Relaxed structures from a DFT study of Y in place of Hf paired with a vacancy of O at the 180° domain wall on (010) in polar orthorhombic (Pca21) HfO2

They can include metastable forms and reference structures, such as a clean host or a free molecule. Learned potentials proposed many of the starting structures, and made any amorphous part.

The defect with the wall at one place (Hf71O143Y, charge +1), relaxed in r2SCAN+rVV10:
215
Lattice="5.0433 5.2312 0 -5.0433 5.2312 0 -0.0006 0.0002 45.3435" pbc="T T T"
O -1.318 1.544 0.01
O 1.216 3.769 0.018
O -1.307 4.076 0.003
O 3.736 4.076 0.003
O -3.837 6.301 0.003
O 1.206 6.301 0.003
O -1.318 6.775 0.01
O 1.216 9 0.018
Hf 0.024 2.519 1.214
Hf -2.504 5.314 1.212
Hf 2.539 5.314 1.212
Hf 0.024 7.751 1.214
O 1.746 1.879 2.238
O -0.773 5.942 2.235
O 4.27 5.942 2.235
O 1.746 7.11 2.238
O -0.844 3.356 2.837
O -3.364 4.466 2.837
O 1.679 4.466 2.837
O -0.844 8.587 2.837
Hf -2.582 2.756 3.877
Hf 2.461 2.756 3.877
Hf -0.061 5.065 3.874
Hf -0.061 10.296 3.874
O -1.316 1.393 4.867
O -3.837 6.424 4.867
O 1.206 6.424 4.867
O -1.316 6.625 4.867
O 1.217 3.814 5.249
O -1.304 4.003 5.249
O 3.739 4.003 5.249
O 1.217 9.046 5.249
Hf -0.051 2.435 6.21
Hf -2.573 5.379 6.211
Hf 2.47 5.379 6.211
Hf -0.051 7.666 6.21
O 1.772 1.905 7.207
O -0.749 5.907 7.208
O 4.294 5.906 7.207
O 1.772 7.136 7.207
O -0.747 3.283 7.927
O -3.268 4.526 7.927
O 1.776 4.526 7.928
O -0.747 8.514 7.927
Hf -2.58 2.767 8.886
Hf 2.464 2.767 8.887
Hf -0.058 5.04 8.885
Hf -0.059 10.271 8.886
O -3.849 6.439 9.867
O 1.193 6.439 9.867
O -1.328 6.597 9.87
O 3.714 6.596 9.867
O 1.209 3.819 10.278
O -1.312 3.984 10.278
O 3.732 3.984 10.279
O 1.209 9.052 10.278
Hf -0.064 2.424 11.207
Hf -2.584 5.378 11.208
Hf 2.459 5.378 11.21
Hf -0.06 7.655 11.21
O 1.763 1.896 12.217
O -0.755 5.901 12.218
O 4.291 5.898 12.214
O 1.773 7.134 12.211
O -0.738 3.269 12.941
O -3.259 4.527 12.945
O 1.782 4.525 12.943
O -0.735 8.504 12.944
Hf -2.576 2.763 13.889
Hf 2.464 2.762 13.883
Hf -0.058 5.031 13.887
Hf -0.048 10.269 13.885
O -3.842 6.432 14.899
O 1.189 6.435 14.867
O -1.337 6.594 14.882
O 3.715 6.591 14.878
O 1.218 3.803 15.294
O -1.31 3.985 15.283
O 3.738 3.98 15.278
O 1.218 9.047 15.298
Hf -0.061 2.411 16.224
Hf -2.581 5.37 16.224
Hf 2.468 5.362 16.199
Hf -0.072 7.658 16.197
O -0.756 5.915 17.221
O 4.286 5.885 17.227
O 1.735 7.106 17.205
O 1.724 1.861 17.317
O -0.762 3.287 17.912
O 1.797 4.51 17.939
O -3.251 4.543 17.979
O -0.723 8.524 17.952
Hf -2.608 2.718 18.846
Hf 2.51 2.765 18.934
Hf -0.005 5.04 18.851
Hf -0.033 10.269 18.917
O 3.721 6.599 19.798
O 1.22 6.383 19.917
O -1.302 6.575 19.886
O -1.297 3.944 20.208
O -3.811 6.435 20.225
O 1.218 3.755 20.305
O 3.749 4.002 20.282
O 1.229 8.978 20.27
Hf -0.206 2.462 21.166
Hf -2.477 5.205 21.195
Hf 2.474 5.358 21.291
Hf -0.056 7.644 21.288
O 4.232 6.004 22.164
O -0.843 5.929 22.274
O 1.721 7.098 22.31
O -0.733 3.31 22.919
O 1.735 4.35 22.918
O -3.184 4.581 22.911
O -0.874 8.496 22.905
Hf -2.54 2.803 24.001
Hf -0.017 5.1 23.989
Y -0.027 10.366 23.978
Hf 2.591 2.898 24.216
O 1.28 6.461 24.945
O -3.702 6.602 24.919
O -1.197 6.666 24.986
O -1.298 1.518 25.05
O -1.27 4.092 25.285
O 1.221 3.948 25.396
O 1.287 9.065 25.369
O 3.723 3.991 25.459
Hf -0.014 2.526 26.37
Hf -2.529 5.423 26.355
Hf 2.498 5.462 26.402
Hf 0.018 7.723 26.397
O 1.75 1.92 27.362
O -0.782 5.998 27.385
O 4.289 6.005 27.374
O 1.735 7.13 27.416
O -0.759 3.387 27.981
O -3.26 4.555 27.989
O 1.793 4.551 28.022
O -0.718 8.585 28.028
Hf 2.568 2.738 29.039
Hf 0.043 10.401 29.04
Hf -2.473 2.755 29.057
Hf 0.047 5.181 29.05
O -1.249 1.501 30.193
O 1.204 3.71 30.23
O -1.31 4.198 30.233
O 3.729 4.196 30.237
O -3.773 6.412 30.205
O 1.266 6.418 30.224
O -1.254 6.726 30.21
O 1.21 8.952 30.232
Hf -0.115 2.731 31.47
Hf -2.64 5.173 31.471
Hf 2.401 5.162 31.473
Hf -0.113 7.966 31.468
O -1.837 3.369 32.462
O 3.209 3.368 32.469
O -4.354 4.523 32.469
O 0.687 4.519 32.47
O 0.793 1.859 33.038
O -1.732 6.028 33.045
O 3.314 6.032 33.037
O 0.787 7.093 33.043
Hf -0.025 0.172 34.127
Hf -0.026 5.404 34.128
Hf -2.546 7.716 34.127
Hf 2.496 7.718 34.123
O 1.211 3.833 35.092
O -1.31 4.052 35.091
O 3.733 4.053 35.092
O 1.211 9.065 35.092
O -1.298 1.424 35.462
O -3.819 6.462 35.465
O 1.225 6.463 35.465
O -1.297 6.654 35.467
Hf -0.046 2.798 36.465
Hf -2.567 5.085 36.464
Hf 2.476 5.085 36.464
Hf -0.044 8.03 36.466
O -1.865 3.326 37.437
O 3.179 3.326 37.437
O -4.385 4.555 37.438
O 0.657 4.555 37.437
O 0.662 1.933 38.141
O -1.86 5.946 38.142
O 3.184 5.946 38.141
O 0.662 7.164 38.142
Hf -0.047 0.177 39.138
Hf -0.047 5.408 39.138
Hf -2.568 7.699 39.136
Hf 2.475 7.699 39.137
O 1.208 3.84 40.112
O -1.313 4.033 40.112
O 3.73 4.034 40.112
O 1.208 9.071 40.112
O -1.309 1.424 40.488
O -3.83 6.449 40.488
O 1.213 6.449 40.488
O -1.309 6.656 40.488
Hf -0.038 2.779 41.476
Hf -2.561 5.09 41.473
Hf 2.483 5.09 41.473
Hf -0.038 8.011 41.476
O -1.77 3.386 42.527
O -4.29 4.483 42.526
O 0.753 4.483 42.526
O -1.77 8.617 42.527
O 0.671 1.9 43.12
O -1.849 5.969 43.117
O 3.195 5.969 43.117
O 0.671 7.131 43.12
Hf 2.397 2.532 44.136
Hf -0.13 5.325 44.133
Hf 4.913 5.325 44.133
Hf 2.397 7.763 44.136
